Relaxed point defects in InSe (P63/mmc)

Each is one defect in a periodic cell, named by the atoms that it adds and removes. Nearby atoms may have rearranged, and its site needn't be the most stable one. Unless it was free, the lattice is the bulk crystal's, which may come from another functional.

One Se vacancy (In64Se63), relaxed in r2SCAN+rVV10:
127
Lattice="16.0666 0 0 8.0333 13.9141 0 0 0 16.9305" pbc="T T T"
Se 2.019 1.154 1.564
Se 6.023 1.161 1.566
Se 10.044 1.161 1.568
Se 14.047 1.154 1.564
Se 4.014 4.635 1.569
Se 8.033 4.637 1.57
Se 12.052 4.637 1.572
Se 16.066 4.65 1.571
Se 6.023 8.116 1.565
Se 10.042 8.118 1.566
Se 14.057 8.116 1.569
Se 18.075 8.115 1.571
Se 8.033 11.598 1.569
Se 12.046 11.596 1.569
Se 16.067 11.595 1.566
Se 20.085 11.595 1.569
In 4.018 2.319 2.845
In 8.034 2.318 2.841
In 12.05 2.32 2.847
In 16.066 2.317 2.812
In 6.023 5.799 2.84
In 10.043 5.8 2.84
In 14.057 5.801 2.848
In 18.078 5.799 2.848
In 8.032 9.276 2.837
In 12.05 9.277 2.842
In 16.067 9.277 2.842
In 20.084 9.276 2.842
In 10.04 12.757 2.845
In 14.058 12.757 2.838
In 18.076 12.757 2.84
In 22.092 12.756 2.846
In 4.015 2.322 5.634
In 8.034 2.318 5.63
In 12.054 2.326 5.636
In 16.067 2.319 5.593
In 6.026 5.799 5.627
In 10.042 5.801 5.626
In 14.055 5.797 5.636
In 18.078 5.792 5.637
In 8.033 9.277 5.625
In 12.049 9.277 5.632
In 16.067 9.273 5.631
In 20.084 9.275 5.631
In 10.036 12.756 5.635
In 14.056 12.759 5.628
In 18.079 12.759 5.629
In 22.097 12.756 5.635
Se 1.992 1.169 6.901
Se 6.023 1.161 6.906
Se 10.045 1.163 6.905
Se 14.074 1.17 6.9
Se 4.021 4.639 6.906
Se 8.034 4.639 6.897
Se 12.046 4.643 6.907
Se 16.065 4.62 6.9
Se 6.026 8.116 6.9
Se 10.038 8.118 6.9
Se 14.057 8.116 6.907
Se 18.075 8.112 6.905
Se 8.032 11.591 6.906
Se 12.047 11.598 6.904
Se 16.066 11.597 6.896
Se 20.085 11.596 6.904
Se 8.048 2.315 10.035
Se 6.036 5.789 10.015
Se 10.058 5.796 10.015
Se 8.039 9.278 10.014
Se 12.059 9.275 10.03
Se 16.078 9.269 10.003
Se 20.088 9.273 10.03
Se 14.06 12.752 10.005
Se 18.091 12.756 9.998
Se 3.897 2.299 10.057
Se 12.198 2.311 10.059
Se 14.147 5.698 10.057
Se 18.014 5.676 10.051
Se 9.998 12.864 10.055
Se 22.154 12.881 10.06
In 5.988 1.153 11.276
In 10.115 1.158 11.271
In 1.705 1.329 11.282
In 14.395 1.352 11.276
In 16.078 4.282 11.285
In 4.029 4.625 11.29
In 8.05 4.641 11.296
In 12.068 4.646 11.296
In 6.034 8.109 11.291
In 10.043 8.116 11.293
In 14.092 8.073 11.272
In 18.058 8.056 11.268
In 8.037 11.599 11.289
In 12.026 11.634 11.272
In 16.077 11.594 11.275
In 20.119 11.639 11.27
In 6.029 1.149 14.064
In 1.955 1.183 14.1
In 10.073 1.161 14.057
In 14.123 1.195 14.083
In 4.044 4.633 14.073
In 8.048 4.64 14.084
In 12.047 4.642 14.082
In 16.076 4.565 14.103
In 6.036 8.101 14.079
In 10.04 8.113 14.083
In 14.075 8.115 14.058
In 18.082 8.094 14.055
In 8.029 11.579 14.075
In 12.055 11.596 14.058
In 16.08 11.588 14.061
In 20.097 11.603 14.056
Se 4.019 2.309 15.33
Se 8.049 2.305 15.326
Se 12.074 2.317 15.34
Se 14.073 5.798 15.329
Se 18.089 5.779 15.333
Se 12.063 9.275 15.331
Se 16.086 9.271 15.333
Se 20.085 9.277 15.321
Se 10.044 12.75 15.328
Se 14.071 12.745 15.335
Se 18.085 12.756 15.331
Se 22.097 12.768 15.332
Se 6.041 5.791 15.367
Se 10.049 5.802 15.369
Se 8.033 9.27 15.363
Se 16.075 2.313 15.493

One In vacancy (In27Se28, atomic moments summing to 0.6 μB), relaxed in r2SCAN+rVV10:
55
Lattice="-8.0333 6.9571 0 -10.0416 -3.4785 0 -2.0083 3.4785 16.9305" pbc="T T T"
Se -14.11 1.211 1.524
Se -8.082 4.633 1.515
Se -12.067 4.651 1.545
Se -6.009 1.151 1.648
Se -8.345 -2.158 2.205
Se -10.074 0.852 2.161
Se -1.743 1.332 2.179
In -4.023 2.404 2.844
In -6.013 -1.185 2.865
In -16.123 2.249 2.888
In -12.116 2.35 2.867
In -8.045 2.364 2.86
In -10.049 5.766 2.857
In -10.024 -1.119 4.272
In -12.113 2.345 5.638
In -8.028 2.36 5.646
In -4.014 2.396 5.657
In -6.071 5.724 5.657
In -14.039 5.757 5.669
In -10.04 5.754 5.65
Se -10.062 0.85 6.345
Se -1.733 1.323 6.33
Se -16.363 4.789 6.351
Se -5.997 1.146 6.864
Se -14.092 1.194 6.993
Se -12.052 4.638 6.972
Se -8.081 4.62 7.005
Se -12.017 2.317 10.034
Se -8.021 2.311 10.047
Se -3.994 2.309 10.045
Se -18.06 5.799 10.019
Se -14.055 5.795 10.046
Se -10.03 5.814 10.05
Se -6.015 5.813 10.049
In -10.031 1.144 11.322
In -14.041 1.165 11.3
In -6.013 1.157 11.323
In -12.04 4.637 11.312
In -8.026 4.64 11.313
In -16.074 4.652 11.33
In -10.017 8.131 11.33
In -10.048 1.167 14.115
In -16.054 4.643 14.123
In -12.037 4.617 14.106
In -8.021 4.635 14.107
In -3.992 4.648 14.096
In -14.048 8.115 14.118
In -10.032 8.117 14.123
Se -12.04 2.317 15.413
Se -8.027 2.316 15.386
Se -18.061 5.806 15.392
Se -14.027 5.79 15.387
Se -10.029 5.785 15.384
Se -6.003 5.789 15.38
Se -12.039 9.291 15.382

In in place of one Se atom (In29Se27, atomic moments summing to 0.6 μB), relaxed in r2SCAN+rVV10:
56
Lattice="-8.0333 6.9571 0 -10.0416 -3.4785 0 -2.0083 3.4785 16.9305" pbc="T T T"
Se -14.069 1.291 1.541
Se -10.087 1.301 1.538
Se -6.085 1.278 1.523
Se -12.077 4.723 1.546
Se -8.04 -2.204 1.56
Se -2.066 1.262 1.556
Se -8.054 4.728 1.558
In -10.073 -1.035 2.741
In -6.021 -1.03 2.801
In -16.085 2.424 2.796
In -8.069 2.417 2.834
In -4.08 2.448 2.779
In -10.068 5.885 2.792
In -12.076 2.428 2.855
In -10.079 -1.003 5.505
In -16.077 2.41 5.577
In -12.095 2.426 5.649
In -8.076 2.393 5.632
In -4.153 2.49 5.557
In -13.998 5.946 5.587
In -10.087 5.856 5.563
Se -2.089 1.289 6.734
Se -16.09 4.786 6.787
Se -10.089 1.237 6.904
Se -14.113 1.28 6.924
Se -6.06 1.276 6.913
Se -12.06 4.752 6.924
Se -8.062 4.762 6.886
In -8.133 7.34 8.792
Se -11.858 2.04 10.143
Se -7.928 2.279 10.067
Se -3.904 2.333 10.063
Se -14.067 5.639 10.146
Se -10.11 5.694 10.26
Se -6.042 5.984 10.323
In -9.761 0.785 11.347
In -5.885 1.079 11.281
In -9.747 8.24 11.306
In -13.992 1.12 11.402
In -12.101 4.374 11.401
In -8.02 4.538 11.419
In -16.373 5.078 11.433
In -10.003 1.116 14.145
In -14.007 8.069 14.078
In -9.991 8.121 14.135
In -12.052 4.549 14.169
In -16.103 4.64 14.183
In -8.005 4.557 14.184
In -3.992 4.606 14.189
Se -7.956 2.239 15.425
Se -14.027 5.776 15.4
Se -10.029 5.754 15.371
Se -6.007 5.773 15.42
Se -12.038 9.229 15.412
Se -12.014 2.257 15.464
Se -18.082 5.791 15.517
